Relaxed structures from a DFT study of the Al-terminated θ-CuAl2(110) / 11 atomic planes of Ta-terminated rock-salt TaN(111) / Al-terminated θ-CuAl2(110) junction

They can include metastable forms and reference structures, such as a clean host or a free molecule. Learned potentials proposed many of the starting structures, and made any amorphous part.

The stack (Al64Cu38N35Ta42), relaxed in r2SCAN under constraints:
179
Lattice="8.3129 0 0 -4.0687 7.2488 0 0 0 51" pbc="T T F"
Al 7.057 0.963 6.5
Al 2.929 3.379 6.5
Al -1.198 5.796 6.5
Cu 2.9 0.963 7.284
Cu 0.837 2.171 7.284
Cu -1.227 3.379 7.284
Cu 5.022 4.588 7.284
Cu 2.959 5.796 7.284
Cu 0.895 7.004 7.284
Al 4.993 2.171 8.069
Al 0.866 4.588 8.069
Al -3.261 7.004 8.069
Al -0.577 2.124 9.419
Al 2.25 2.219 9.419
Al 3.609 4.54 9.419
Al -1.877 4.635 9.419
Al -0.518 6.956 9.419
Al 2.308 7.051 9.419
Al 4.993 2.171 10.769
Al 0.866 4.588 10.769
Al -3.261 7.004 10.769
Cu 2.909 0.989 11.527
Cu 0.86 2.203 11.542
Cu 5.001 4.562 11.521
Cu -1.228 3.384 11.575
Cu 2.946 5.757 11.561
Cu 0.894 7 11.575
Al 7.073 0.956 12.14
Al -1.229 5.812 12.152
Al 2.952 3.353 12.39
Al 4.382 5.891 13.647
Al 1.539 0.948 13.702
Al 4.306 1.033 13.716
Al 0.136 3.313 13.731
Al 5.647 3.394 13.737
Al 1.53 5.797 13.706
Al -1.245 5.791 14.709
Al 7.02 1.163 14.809
Al 2.938 3.409 15.024
Cu 2.973 6.145 15.657
Cu 2.951 0.8 15.845
Cu 0.777 4.509 15.852
Cu 4.999 4.648 15.876
Al -1.363 3.325 16.662
Al 0.937 6.84 16.776
Al -3.263 6.972 16.871
Cu -1.224 5.714 17.027
Al 1.475 2.375 17.127
Al 4.387 2.382 17.144
Cu 7.056 0.961 17.204
Cu 2.878 4.493 17.336
Ta 0.233 4.409 18.794
Ta 3.456 0.124 19.035
Ta -2.879 5.194 19.047
Ta 2.489 6.347 19.175
Ta 0.507 1.084 19.362
Ta 6.044 2.084 19.352
Ta 3.005 3.095 19.459
N -0.402 2.936 20.074
N -1.135 5.518 20.337
N 5.207 0.422 20.394
N 4.855 3.557 20.436
N 2.415 1.396 20.542
N 1.829 4.496 20.462
N 4.192 6.397 20.451
Ta 0.691 5.893 21.466
Ta -2.354 6.904 21.507
Ta 7.139 0.766 21.625
Ta 0.977 2.624 21.69
Ta -1.698 3.613 21.651
Ta 4.228 1.859 21.835
Ta 3.642 4.765 21.841
N 2.381 6.321 22.731
N 3.527 0.006 22.843
N 2.767 3 22.949
N 0.046 4.18 22.895
N -2.725 5.171 22.872
N 0.616 0.871 22.997
N 5.995 1.916 23.066
Ta 4.743 3.444 24.066
Ta 1.846 4.605 24.108
Ta 4.121 6.3 24.129
Ta 5.308 0.11 24.258
Ta 2.384 1.299 24.33
Ta -0.572 2.333 24.29
Ta -0.981 5.599 24.258
N 1.223 2.913 25.29
N 4.348 1.69 25.435
N -1.797 3.856 25.365
N -2.444 6.688 25.43
N 7.13 0.473 25.461
N 3.6 4.659 25.528
N 0.78 5.645 25.653
Ta 0.67 1.062 26.537
Ta -0.527 7.138 26.509
Ta 6.146 2.047 26.648
Ta 2.93 2.863 26.6
Ta -0.036 3.891 26.775
Ta 5.312 4.991 26.889
Ta 2.54 5.935 26.956
N 4.336 6.745 27.73
N 5.357 0.267 27.891
N -0.978 5.461 27.92
N 2.412 1.166 28.016
N 4.698 3.101 27.99
N 1.785 4.104 28.029
N -0.446 2.123 28.105
Ta -1.739 3.629 29.015
Ta -2.407 6.529 29.129
Ta 7.174 0.411 29.228
Ta 0.894 5.729 29.2
Ta 3.599 4.585 29.277
Ta 4.262 1.422 29.385
Ta 1.213 2.459 29.44
N -0.546 6.951 30.345
N 6.021 1.972 30.42
N 0.055 3.855 30.432
N 0.749 0.709 30.541
N 3.051 2.831 30.547
N 5.362 4.763 30.472
N 2.3 5.415 30.791
Ta -1.122 5.255 31.439
Ta 5.472 0.018 31.506
Ta 4.163 6.268 31.506
Ta -0.607 2.001 31.742
Ta 2.52 0.991 31.861
Ta 4.801 3.161 31.868
Ta 1.65 3.954 32.088
Cu -0.993 3.88 33.561
Cu 7.241 0.135 33.679
Al -2.509 5.987 33.746
Al 0.424 5.981 33.752
Cu 3.122 2.641 33.861
Al 5.164 1.368 34.012
Al 0.97 1.513 34.135
Al 3.25 5.027 34.223
Cu 3.023 0.303 35.042
Cu 5.205 3.701 35.007
Cu 1.114 3.846 35.033
Cu -1.079 2.207 35.219
Al -1.043 4.95 35.865
Al 3.185 7.188 36.072
Al 3.133 2.566 36.178
Al 4.558 4.958 37.15
Al 1.658 0.068 37.164
Al 4.425 0.157 37.189
Al 5.825 2.46 37.232
Al 0.359 2.553 37.177
Al 1.755 5.039 37.156
Al -1.064 4.996 38.496
Al 7.193 0.143 38.742
Al 3.115 2.537 38.735
Cu 0.992 1.347 39.308
Cu -1.059 2.59 39.322
Cu 3.117 4.965 39.31
Cu 1.027 6.145 39.344
Cu 3.047 0.112 39.357
Cu 5.2 3.786 39.363
Al 5.148 1.345 40.115
Al 1.021 3.761 40.115
Al -3.106 6.177 40.115
Al -0.422 1.297 41.465
Al 2.405 1.392 41.465
Al 3.764 3.714 41.465
Al -1.722 3.809 41.465
Al -0.363 6.13 41.465
Al 2.463 6.225 41.465
Al 5.148 1.345 42.815
Al 1.021 3.761 42.815
Al -3.106 6.177 42.815
Cu 3.055 0.137 43.599
Cu 0.992 1.345 43.599
Cu -1.072 2.553 43.599
Cu 5.177 3.761 43.599
Cu 3.114 4.969 43.599
Cu 1.05 6.177 43.599
Al 7.212 0.137 44.383
Al 3.084 2.553 44.383
Al -1.043 4.969 44.383

The stack (Al64Cu38N35Ta42), relaxed in r2SCAN under constraints:
179
Lattice="8.3129 0 0 -4.0687 7.2488 0 0 0 51" pbc="T T F"
Al 5.538 1.484 6.5
Al 1.411 3.9 6.5
Al -2.716 6.317 6.5
Cu 3.445 0.276 7.284
Cu 1.382 1.484 7.284
Cu -0.682 2.692 7.284
Cu 5.567 3.9 7.284
Cu 3.504 5.108 7.284
Cu 1.44 6.317 7.284
Al 7.602 0.276 8.069
Al 3.475 2.692 8.069
Al -0.653 5.108 8.069
Al 2.032 0.228 9.419
Al 4.859 0.323 9.419
Al 6.218 2.645 9.419
Al 0.732 2.74 9.419
Al 2.091 5.061 9.419
Al 4.917 5.156 9.419
Al 7.602 0.276 10.769
Al 3.475 2.692 10.769
Al -0.653 5.108 10.769
Cu -0.66 2.717 11.519
Cu 3.481 5.08 11.544
Cu 1.433 6.292 11.528
Cu 3.446 0.278 11.574
Cu 1.393 1.522 11.557
Cu 5.57 3.895 11.569
Al 5.57 1.466 12.161
Al -2.732 6.322 12.155
Al 1.389 3.928 12.394
Al -0.058 1.39 13.64
Al 2.812 1.491 13.7
Al -1.305 3.88 13.736
Al 4.21 3.968 13.716
Al 0.031 6.245 13.718
Al 2.795 6.33 13.719
Al 5.579 1.497 14.727
Al -2.682 6.081 14.831
Al 1.399 3.848 15.025
Cu 1.35 1.114 15.623
Cu 3.588 2.793 15.839
Cu 1.372 6.476 15.85
Cu -0.673 2.628 15.894
Al 7.568 0.278 16.814
Al 3.397 0.474 16.759
Al 5.714 3.966 16.772
Cu 5.531 1.585 17.05
Al -0.032 4.88 17.126
Al 2.896 4.867 17.108
Cu -2.695 6.359 17.228
Cu 1.497 2.744 17.308
Ta -1.114 2.076 19.014
Ta 4.219 2.993 18.973
Ta 0.858 7.148 19.033
Ta 1.866 0.902 19.189
Ta 3.795 6.183 19.311
Ta 1.352 4.108 19.423
Ta -1.656 5.098 19.356
N 0.147 0.866 20.403
N 5.419 1.689 20.386
N 2.589 2.593 20.4
N -0.41 3.586 20.412
N 4.739 4.598 20.416
N -0.882 6.983 20.375
N 1.909 5.829 20.479
Ta 6.708 0.276 21.457
Ta -2.82 6.478 21.524
Ta 6.124 3.474 21.568
Ta 0.023 5.451 21.573
Ta 3.621 1.34 21.824
Ta 0.826 2.457 21.799
Ta 2.977 4.3 21.772
N 0.857 7.11 22.701
N 3.736 6.124 22.826
N 1.716 0.862 22.922
N -1.098 2.011 22.88
N 4.402 3.115 22.917
N -1.708 5.179 22.95
N 1.235 4.33 23.016
Ta 2.431 2.74 24.042
Ta 5.376 1.524 24.122
Ta -0.905 7.028 24.117
Ta -0.092 0.535 24.247
Ta -0.449 3.762 24.218
Ta 1.945 6.057 24.221
Ta 4.863 4.816 24.319
N 6.047 3.225 25.247
N 0.736 2.261 25.375
N 2.901 4.457 25.416
N -2.7 6.672 25.413
N 3.612 1.468 25.48
N 0.13 5.64 25.454
N 6.469 0.49 25.653
Ta -1.759 5.057 26.528
Ta 3.704 6.242 26.509
Ta 4.335 3.268 26.579
Ta 1.097 4.081 26.623
Ta -1.027 2.249 26.749
Ta 4.702 0.189 26.932
Ta 1.94 1.132 26.873
N -1.163 6.626 27.714
N -0.095 0.672 27.9
N 1.888 5.866 27.882
N 5.464 2.014 28.001
N 2.546 3.031 27.971
N 4.826 4.966 28.003
N -0.588 4.014 28.09
Ta 0.672 2.487 29.007
Ta -2.734 6.849 29.11
Ta 6.35 0.404 29.183
Ta 0.075 5.728 29.218
Ta 3.65 1.547 29.259
Ta 6.056 3.66 29.392
Ta 2.99 4.697 29.375
N 3.721 6.425 30.325
N -1.12 2.272 30.418
N 1.227 4.158 30.403
N 1.892 1.368 30.462
N 4.208 3.296 30.52
N -1.81 5.412 30.512
N 4.947 0.713 30.774
Ta 0.057 0.873 31.42
Ta 1.778 6.112 31.49
Ta -0.982 7.108 31.488
Ta -0.453 4.124 31.727
Ta 4.738 5.133 31.83
Ta 2.449 2.969 31.854
Ta 5.596 2.178 32.069
Cu -0.066 2.246 33.544
Al 1.447 0.143 33.728
Al 6.819 0.152 33.737
Cu 0.007 5.997 33.66
Cu 4.128 3.495 33.841
Al 2.082 4.764 33.997
Al -2.035 4.622 34.113
Al 3.999 1.107 34.203
Cu 6.135 2.288 35.012
Cu 2.045 2.433 34.988
Cu 4.223 5.832 35.025
Cu 0.012 3.924 35.197
Al -0.022 1.182 35.847
Al -0.02 6.192 36.053
Al 4.117 3.567 36.16
Al 5.494 1.09 37.132
Al 2.691 1.177 37.132
Al -2.722 6.066 37.144
Al -1.423 3.578 37.16
Al 1.424 3.674 37.209
Al 2.826 5.974 37.175
Al 0.006 1.143 38.478
Al 4.143 3.601 38.717
Al 0.065 5.995 38.721
Cu 4.139 1.173 39.289
Cu 2.056 2.352 39.343
Cu 0.002 3.548 39.302
Cu -2.048 4.791 39.29
Cu 4.209 6.026 39.338
Cu 2.16 7.242 39.324
Al 6.235 2.377 40.095
Al 2.108 4.793 40.095
Al -2.019 7.209 40.095
Al 7.619 0.008 41.445
Al 0.666 2.329 41.445
Al 3.492 2.424 41.445
Al 4.851 4.746 41.445
Al -0.635 4.841 41.445
Al 0.724 7.162 41.445
Al 6.235 2.377 42.795
Al 2.108 4.793 42.795
Al -2.019 7.209 42.795
Cu 4.143 1.169 43.579
Cu 2.079 2.377 43.579
Cu 0.015 3.585 43.579
Cu -2.048 4.793 43.579
Cu 4.201 6.001 43.579
Cu 2.137 7.209 43.579
Al -0.014 1.169 44.364
Al 4.172 3.585 44.364
Al 0.045 6.001 44.364

The stack (Al64Cu38N35Ta42), relaxed in r2SCAN under constraints:
179
Lattice="8.3129 0 0 -4.0687 7.2488 0 0 0 51" pbc="T T F"
Al 5.538 1.484 6.5
Al 1.411 3.9 6.5
Al -2.716 6.317 6.5
Cu 3.445 0.276 7.284
Cu 1.382 1.484 7.284
Cu -0.682 2.692 7.284
Cu 5.567 3.9 7.284
Cu 3.504 5.108 7.284
Cu 1.44 6.317 7.284
Al 7.602 0.276 8.069
Al 3.475 2.692 8.069
Al -0.653 5.108 8.069
Al 2.032 0.228 9.419
Al 4.859 0.323 9.419
Al 6.218 2.645 9.419
Al 0.732 2.74 9.419
Al 2.091 5.061 9.419
Al 4.917 5.156 9.419
Al 7.602 0.276 10.769
Al 3.475 2.692 10.769
Al -0.653 5.108 10.769
Cu -0.661 2.717 11.521
Cu 3.48 5.077 11.542
Cu 1.431 6.291 11.526
Cu 3.446 0.281 11.575
Cu 1.394 1.522 11.562
Cu 5.569 3.896 11.574
Al -2.733 6.323 12.14
Al 5.569 1.469 12.151
Al 1.389 3.927 12.388
Al -0.041 1.388 13.65
Al 2.811 1.483 13.708
Al -1.31 3.883 13.736
Al 4.204 3.966 13.73
Al 0.033 6.244 13.713
Al 2.802 6.331 13.701
Al 5.583 1.487 14.711
Al -2.678 6.116 14.807
Al 1.395 3.873 15.021
Cu 1.369 1.136 15.66
Cu 1.388 6.48 15.839
Cu -0.664 2.631 15.878
Cu 3.56 2.773 15.852
Al 5.7 3.951 16.67
Al 3.403 0.448 16.78
Al 7.611 0.308 16.867
Cu 5.564 1.557 17.031
Al -0.057 4.91 17.144
Al 2.861 4.901 17.116
Cu -2.704 6.318 17.2
Cu 1.447 2.796 17.332
Ta 4.093 2.862 18.783
Ta -1.103 2.084 19.049
Ta 0.835 7.171 19.06
Ta 1.82 0.931 19.161
Ta 3.815 6.192 19.348
Ta -1.717 5.188 19.352
Ta 1.322 4.193 19.454
N 4.724 4.346 20.058
N 5.424 1.759 20.369
N -0.52 3.708 20.432
N -0.916 6.923 20.424
N 0.138 0.873 20.461
N 2.502 2.764 20.456
N 1.909 5.894 20.532
Ta 6.668 0.385 21.485
Ta 3.585 1.444 21.644
Ta 6.011 3.643 21.626
Ta -2.831 6.482 21.607
Ta 3.332 4.636 21.666
Ta 0.703 2.527 21.832
Ta 0.087 5.44 21.811
N 4.888 0.011 22.848
N 1.851 0.909 22.765
N 7.062 2.098 22.864
N 4.312 3.159 22.934
N 1.548 4.309 22.95
N 3.705 6.392 22.988
N -1.678 5.352 23.054
Ta -0.413 3.828 24.046
Ta 0.185 0.965 24.143
Ta 2.489 2.69 24.081
Ta 5.319 1.679 24.257
Ta 4.907 4.955 24.315
Ta 1.953 5.987 24.328
Ta -0.979 7.159 24.25
N 3.096 4.364 25.285
N 6.77 0.601 25.445
N 6.129 3.424 25.367
N -0.014 5.592 25.425
N 0.743 2.622 25.514
N -2.798 6.82 25.475
N 3.546 1.635 25.636
Ta 4.858 0.146 26.509
Ta 3.653 6.22 26.547
Ta 1.395 4.427 26.61
Ta -1.812 5.236 26.651
Ta 4.352 3.393 26.768
Ta -0.975 2.3 26.886
Ta 1.791 1.35 26.951
N -0.005 0.543 27.731
N 5.314 1.831 27.918
N -1.022 7.021 27.891
N 2.546 3.181 28.032
N -0.364 4.188 27.997
N 1.919 6.123 28.023
N 4.779 5.159 28.107
Ta 6.076 3.658 29.015
Ta 6.741 0.76 29.132
Ta 3.441 1.558 29.202
Ta -2.84 6.878 29.225
Ta 0.736 2.699 29.273
Ta 3.119 4.824 29.442
Ta 0.074 5.866 29.388
N 4.881 0.337 30.347
N 4.279 3.434 30.434
N -1.691 5.318 30.418
N -1.025 2.527 30.473
N 1.28 4.455 30.546
N 3.589 6.574 30.54
N 2.034 1.874 30.791
Ta 5.456 2.033 31.438
Ta 2.929 0.022 31.506
Ta 0.17 1.019 31.504
Ta 4.944 5.287 31.749
Ta -0.468 4.128 31.867
Ta 1.815 6.295 31.858
Ta 2.683 3.334 32.089
Cu 5.326 3.404 33.563
Al 6.842 1.3 33.746
Cu -2.911 7.156 33.68
Al 3.906 1.307 33.753
Cu 1.209 4.648 33.86
Al -0.835 5.92 34.012
Al 3.36 5.777 34.137
Al 1.082 2.263 34.222
Cu 3.218 3.443 35.033
Cu -0.874 3.588 35.007
Cu 1.307 6.986 35.043
Cu 5.41 5.082 35.216
Al 5.374 2.337 35.866
Al 1.147 0.101 36.073
Al 1.199 4.722 36.178
Al -0.226 2.332 37.15
Al 2.578 2.25 37.156
Al 3.973 4.737 37.176
Al -1.494 4.829 37.231
Al -0.093 7.132 37.191
Al 2.674 7.221 37.164
Al 5.396 2.295 38.497
Al 1.218 4.754 38.735
Al -2.86 7.148 38.742
Cu 3.306 1.146 39.345
Cu 1.216 2.326 39.31
Cu 5.391 4.701 39.321
Cu 3.341 5.943 39.309
Cu -0.867 3.504 39.363
Cu 1.286 7.178 39.357
Al 7.439 1.113 40.115
Al 3.312 3.53 40.115
Al -0.816 5.946 40.115
Al 1.869 1.066 41.465
Al 4.696 1.161 41.465
Al 6.055 3.482 41.465
Al 0.569 3.577 41.465
Al 1.928 5.898 41.465
Al 4.754 5.993 41.465
Al 7.439 1.113 42.815
Al 3.312 3.53 42.815
Al -0.816 5.946 42.815
Cu 3.282 1.113 43.599
Cu 1.219 2.321 43.599
Cu -0.845 3.53 43.599
Cu 5.405 4.738 43.599
Cu 3.341 5.946 43.599
Cu 1.277 7.154 43.599
Al 5.375 2.321 44.384
Al 1.248 4.738 44.384
Al -2.879 7.154 44.384

The stack (Al56Cu34N35Ta42), relaxed in r2SCAN under constraints:
167
Lattice="8.3129 0 0 -4.0687 7.2488 0 0 0 51" pbc="T T F"
Al 7.531 0.849 6.5
Al 3.403 3.266 6.5
Al -0.724 5.682 6.5
Cu 3.374 0.849 7.284
Cu 1.31 2.057 7.284
Cu -0.753 3.266 7.284
Cu 5.496 4.474 7.284
Cu 3.433 5.682 7.284
Cu 1.369 6.89 7.284
Al 5.467 2.057 8.069
Al 1.34 4.474 8.069
Al -2.788 6.89 8.069
Al -0.103 2.01 9.419
Al 2.724 2.105 9.419
Al 4.083 4.426 9.419
Al -1.403 4.521 9.419
Al -0.044 6.842 9.419
Al 2.782 6.938 9.419
Al 5.467 2.057 10.769
Al 1.34 4.474 10.769
Al -2.788 6.89 10.769
Cu 3.403 0.845 11.542
Cu 1.314 2.045 11.48
Cu -0.765 3.267 11.503
Cu 5.479 4.462 11.522
Cu 3.422 5.703 11.535
Cu 1.374 6.897 11.573
Al 7.546 0.894 12.43
Al 3.365 3.271 12.35
Al -0.691 5.639 12.428
Al 4.822 5.685 13.547
Al 1.996 0.899 13.552
Al 0.613 3.243 13.566
Al 6.219 3.3 13.644
Al 4.791 0.879 13.688
Al 1.993 5.592 13.671
Al -0.788 1.457 15.332
Al 2.703 3.23 15.419
Al -0.323 5.28 15.393
Cu 5.214 2.286 15.738
Cu 5.695 4.593 15.695
Cu 3.418 5.543 15.67
Al -2.893 7.01 15.683
Cu 3.302 0.755 15.762
Cu 1.518 6.982 15.758
Ta -1.165 3.123 17.626
Ta 1.418 4.943 17.608
Ta 1.79 1.915 17.72
Ta 4.189 4.016 17.806
Ta -1.648 6.079 17.85
Ta 3.679 7.195 17.774
Ta 4.789 0.898 17.979
N 0.262 6.321 18.843
N 6.702 1.376 18.963
N 0.59 3.302 18.95
N 1.182 0.363 19.092
N 3.523 2.349 19.057
N -2.294 4.27 19.058
N 2.968 5.473 19.062
Ta 4.841 5.778 20.024
Ta 3.102 0.507 20.181
Ta -0.449 4.8 20.167
Ta 5.435 2.497 20.314
Ta 2.28 3.714 20.321
Ta 1.769 6.922 20.301
Ta -0.006 1.685 20.418
N 1.956 1.868 21.356
N 4.22 4.062 21.411
N -1.224 3.242 21.539
N -1.796 6.139 21.507
N 3.626 7.023 21.451
N 1.192 5.231 21.577
N 4.556 1 21.678
Ta 6.514 1.33 22.593
Ta 1.035 0.464 22.715
Ta 0.658 3.338 22.662
Ta 3.413 2.496 22.838
Ta 3.053 5.332 22.813
Ta -2.455 4.504 22.897
Ta -0.067 6.518 22.901
N -0.5 4.679 23.881
N 2.851 0.688 24.018
N 5.279 2.582 23.967
N 1.826 6.867 23.961
N -0.189 1.762 24.077
N 4.67 6.045 24.071
N 2.135 3.952 24.156
Ta 1.706 2.112 25.135
Ta 4.089 4.123 25.141
Ta -1.416 3.297 25.225
Ta -1.777 6.131 25.201
Ta 4.666 0.914 25.32
Ta 7.505 0.048 25.446
Ta 0.977 5.291 25.375
N 1.149 0.382 26.361
N 3.43 2.489 26.531
N 0.445 3.397 26.46
N 2.859 5.386 26.499
N 6.321 1.603 26.586
N 5.727 4.565 26.627
N -0.321 6.761 26.683
Ta 1.641 6.941 27.621
Ta -0.135 1.706 27.737
Ta -0.646 4.914 27.717
Ta 4.513 6.131 27.723
Ta 2.602 0.872 27.858
Ta 2.083 3.829 27.871
Ta 5.106 2.85 28.014
N 4.522 1.015 28.946
N -1.334 3.155 28.976
N 3.928 4.358 28.98
N -1.889 6.278 28.981
N 7.314 0.002 29.075
N 1.045 5.326 29.089
N 1.372 2.307 29.194
Ta 0.914 0.482 30.059
Ta 3.283 2.549 30.189
Ta -2.554 4.612 30.232
Ta 6.269 1.433 30.263
Ta -0.156 6.712 30.317
Ta 0.217 3.685 30.429
Ta 2.8 5.505 30.414
Cu 2.402 0.623 32.276
Cu 0.119 1.646 32.28
Cu 4.253 4.034 32.343
Cu 4.735 6.342 32.3
Al 4.528 1.617 32.354
Cu 6.53 3.083 32.368
Al 1.958 3.351 32.644
Al -1.068 5.396 32.618
Al 2.427 7.175 32.707
Al 0.912 0.5 34.35
Al -0.358 3.036 34.366
Al 3.728 5.327 34.393
Al 3.707 0.481 34.486
Al 5.126 2.943 34.491
Al 1.022 5.386 34.471
Al 6.47 0.486 35.607
Al 2.326 2.989 35.609
Al -1.731 5.358 35.688
Cu 2.3 0.535 36.495
Cu 0.26 1.731 36.464
Cu 6.526 2.925 36.502
Cu 4.468 4.167 36.516
Cu 2.399 5.362 36.534
Cu 0.321 6.583 36.557
Al 4.422 1.739 37.269
Al 0.295 4.155 37.269
Al 4.48 6.571 37.269
Al 7.165 1.691 38.618
Al 1.679 1.786 38.618
Al 3.038 4.108 38.618
Al 5.864 4.203 38.618
Al -1.089 6.524 38.618
Al 1.737 6.619 38.618
Al 4.422 1.739 39.968
Al 0.295 4.155 39.968
Al 4.48 6.571 39.968
Cu 2.329 0.531 40.753
Cu 0.265 1.739 40.753
Cu 6.515 2.947 40.753
Cu 4.451 4.155 40.753
Cu 2.388 5.363 40.753
Cu 0.324 6.571 40.753
Al 6.485 0.531 41.537
Al 2.358 2.947 41.537
Al -1.769 5.363 41.537

The stack (Al62Cu37N35Ta42), relaxed in r2SCAN under constraints:
176
Lattice="8.3129 0 0 -4.0687 7.2488 0 0 0 51" pbc="T T F"
Al 5.538 1.484 6.5
Al 1.411 3.9 6.5
Al -2.716 6.317 6.5
Cu 3.445 0.276 7.284
Cu 1.382 1.484 7.284
Cu -0.682 2.692 7.284
Cu 5.567 3.9 7.284
Cu 3.504 5.108 7.284
Cu 1.44 6.317 7.284
Al 7.602 0.276 8.069
Al 3.475 2.692 8.069
Al -0.653 5.108 8.069
Al 2.032 0.228 9.419
Al 4.859 0.323 9.419
Al 6.218 2.645 9.419
Al 0.732 2.74 9.419
Al 2.091 5.061 9.419
Al 4.917 5.156 9.419
Al 7.602 0.276 10.769
Al 3.475 2.692 10.769
Al -0.653 5.108 10.769
Cu 3.457 0.292 11.518
Cu 1.381 1.488 11.537
Cu -0.681 2.69 11.544
Cu 5.579 3.903 11.549
Cu 3.499 5.088 11.625
Cu 1.434 6.305 11.585
Al 5.546 1.49 12.216
Al -2.708 6.324 12.158
Al 1.396 3.891 12.274
Al 2.789 1.505 13.645
Al -0.107 1.276 13.66
Al -1.317 3.866 13.715
Al 0.166 6.354 13.711
Al 4.248 4.067 13.771
Al 2.765 6.31 13.752
Al -2.195 6.285 14.741
Al 5.384 1.811 14.824
Al 1.095 3.341 14.828
Cu 3.608 0.351 15.89
Cu 1.212 1.117 15.94
Cu -0.899 2.407 16.092
Al 3.34 2.867 16.073
Cu 5.546 4.136 16.077
Al 4.07 6.239 16.139
Cu 5.96 0.013 16.236
Cu 2.086 4.872 16.288
Al -0.39 5.012 16.261
Ta -2.005 6.723 17.962
Ta 4.595 1.669 18.142
Ta 1.499 2.739 18.148
Ta 7.551 0.68 18.227
Ta -1.411 3.704 18.432
Ta 3.927 4.671 18.37
Ta 0.989 5.874 18.467
N 3.721 0.043 19.333
N 1.104 0.929 19.336
N 6.28 1.847 19.549
N 3.241 2.813 19.509
N -2.548 5.244 19.469
N 2.919 6.26 19.455
N 0.355 3.997 19.563
Ta 5.118 3.377 20.531
Ta 2.203 4.454 20.565
Ta 5.574 0.136 20.711
Ta -0.737 5.566 20.718
Ta -3.687 6.632 20.696
Ta 2.696 1.181 20.808
Ta -0.169 2.184 20.771
N 1.606 2.816 21.816
N 4.622 1.688 21.919
N -1.44 3.708 21.876
N 7.344 0.46 22.029
N 3.942 4.666 21.961
N 1.033 5.6 22.066
N -2.086 6.581 22.101
Ta 0.948 0.997 23.138
Ta -0.23 7.157 23.075
Ta 3.229 2.746 23.213
Ta 6.409 2.019 23.286
Ta 0.335 3.8 23.279
Ta -2.644 4.916 23.371
Ta 2.755 5.972 23.387
N 4.58 6.565 24.329
N 5.575 0.266 24.404
N -0.678 5.36 24.434
N 4.96 3.056 24.518
N 2.665 1.065 24.55
N 2.134 4.103 24.553
N -0.137 2.055 24.666
Ta -1.447 3.544 25.545
Ta 4.013 4.698 25.593
Ta 1.123 5.687 25.679
Ta -2.056 6.519 25.678
Ta 7.348 0.297 25.781
Ta 4.372 1.367 25.922
Ta 1.617 2.335 25.993
N 3.417 3.127 26.781
N 0.352 3.901 26.938
N 6.402 1.849 26.956
N 0.843 0.504 27.075
N -2.586 4.802 27.068
N 2.859 5.781 27.135
N -0.311 6.723 27.06
Ta 5.626 0.029 28.063
Ta -0.045 2.112 28.249
Ta 4.976 2.906 28.181
Ta 2.663 0.974 28.317
Ta 2.172 4.049 28.26
Ta -0.745 5.051 28.438
Ta 4.523 6.102 28.484
N -1.484 3.333 29.394
N 7.427 0.238 29.474
N 4.414 1.144 29.526
N 1.017 5.605 29.461
N 4.054 4.348 29.578
N -1.952 6.467 29.589
N 1.365 1.799 29.837
Ta 6.255 1.636 30.48
Ta 3.226 2.656 30.544
Ta 0.471 3.651 30.549
Ta 2.696 5.635 30.788
Ta -2.488 4.628 30.897
Ta -0.205 6.794 30.914
Ta 0.713 0.333 31.129
Cu 6.38 0.263 32.607
Cu 2.237 3.765 32.723
Al -0.507 2.362 32.8
Al 4.866 2.37 32.792
Cu -1.885 6.268 32.905
Al 0.162 4.998 33.058
Al 4.278 5.144 33.176
Al 2.316 1.407 33.259
Cu 4.267 0.08 34.052
Cu 0.178 0.227 34.076
Cu -1.981 3.93 34.089
Cu 2.231 5.837 34.263
Al 6.336 1.333 34.908
Al 2.267 3.568 35.114
Al -1.873 6.196 35.222
Al 3.618 1.337 36.196
Al 0.815 1.425 36.197
Al 4.964 3.698 36.207
Al -0.586 3.79 36.243
Al 3.664 6.187 36.226
Al 0.817 6.088 36.272
Al 6.298 1.37 37.539
Al 2.168 3.766 37.782
Al -1.909 6.159 37.778
Cu 4.248 0.161 38.406
Cu 2.166 1.339 38.353
Cu 0.075 2.519 38.389
Cu -1.975 3.736 38.402
Cu 4.282 4.97 38.354
Cu 2.233 6.213 38.366
Al 0.068 0.137 39.158
Al 4.254 2.553 39.158
Al 0.126 4.969 39.158
Al 2.811 0.089 40.508
Al 5.638 0.184 40.508
Al -1.316 2.505 40.508
Al 1.51 2.6 40.508
Al 2.87 4.922 40.508
Al -2.617 5.017 40.508
Al 0.068 0.137 41.858
Al 4.254 2.553 41.858
Al 0.126 4.969 41.858
Cu 4.224 0.137 42.642
Cu 2.161 1.345 42.642
Cu 0.097 2.553 42.642
Cu -1.966 3.761 42.642
Cu 4.283 4.969 42.642
Cu 2.219 6.177 42.642
Al 6.317 1.345 43.427
Al 2.19 3.761 43.427
Al -1.937 6.177 43.427
